Relaxed structures: Al0.5625Ga0.4375N/AlN on AlN(0001)

Each layer is strained to the substrate's lattice, and an alloy is one quasirandom cell.

A superlattice of the two layers (Al39Ga9N48), relaxed in r2SCAN:
96
Lattice="6.204 0 0 -3.102 5.3728 0 0 0 30.2085" pbc="T T T"
N 3.068 1.815 0.642
N 1.553 4.437 0.647
N 0.034 1.812 0.651
N -1.553 4.476 0.663
Al 1.554 0.894 1.259
Ga 4.65 0.896 1.274
Al -0.002 3.586 1.264
Al 3.104 3.582 1.273
N 1.586 0.877 3.151
N 4.62 0.879 3.222
N -0.001 3.622 3.163
N 3.104 3.582 3.184
Ga 0.01 1.793 3.804
Al 3.092 1.794 3.795
Al -1.551 4.483 3.784
Al 1.552 4.472 3.788
N 3.064 1.771 5.693
N -1.551 4.522 5.69
N 1.55 4.478 5.68
N 0.035 1.772 5.755
Ga 3.105 3.581 6.347
Al 1.557 0.894 6.363
Ga 4.645 0.897 6.369
Ga -0.005 3.589 6.362
N 1.554 0.931 8.274
N 4.651 0.933 8.341
N -0.003 3.546 8.314
N 3.105 3.543 8.301
Al 0.01 1.786 8.927
Al 3.093 1.788 8.928
Ga -1.553 4.484 8.947
Ga 1.554 4.473 8.946
N 0.038 1.809 10.835
N 3.064 1.812 10.83
N 1.554 4.435 10.898
N -1.553 4.477 10.914
Al 1.554 0.899 11.476
Ga 4.651 0.902 11.475
Al -0.001 3.576 11.481
Al 3.104 3.573 11.491
N 1.587 0.878 13.373
N 4.619 0.878 13.429
N 0 3.617 13.377
N 3.103 3.577 13.398
Ga 0.007 1.793 14.023
Al 3.097 1.794 14.013
Al -1.551 4.476 13.996
Al 1.552 4.469 14.004
N 3.099 1.79 15.91
N -1.55 4.478 15.9
N 1.55 4.474 15.905
N 0.002 1.791 15.972
Al 1.557 0.89 16.522
Al 4.646 0.89 16.516
Al -0.001 3.589 16.52
Al 3.103 3.582 16.507
N 1.554 0.892 18.414
N 4.65 0.893 18.41
N -0.001 3.586 18.413
N 3.103 3.582 18.405
Al -0.001 1.79 19.001
Al 3.103 1.791 19.008
Al -1.552 4.476 19.01
Al 1.552 4.477 19.008
N 0 1.791 20.898
N 3.102 1.792 20.902
N -1.552 4.477 20.903
N 1.552 4.477 20.901
Al 1.551 0.896 21.497
Al 4.654 0.895 21.497
Al 0 3.581 21.497
Al 3.102 3.582 21.499
N 1.551 0.896 23.391
N 4.653 0.896 23.391
N 0.001 3.581 23.391
N 3.102 3.582 23.392
Al 0 1.791 23.988
Al 3.102 1.791 23.988
Al -1.551 4.477 23.985
Al 1.551 4.478 23.987
N 0 1.791 25.882
N 3.103 1.791 25.882
N -1.55 4.478 25.878
N 1.551 4.478 25.881
Al 1.551 0.894 26.477
Al 4.653 0.895 26.481
Al -0.001 3.583 26.477
Al 3.103 3.583 26.474
N 1.551 0.893 28.37
N 4.653 0.895 28.377
N -0.002 3.584 28.37
N 3.104 3.584 28.366
Al 0.003 1.793 28.967
Al 3.099 1.795 28.963
Al -1.552 4.477 28.971
Al 1.552 4.474 28.964
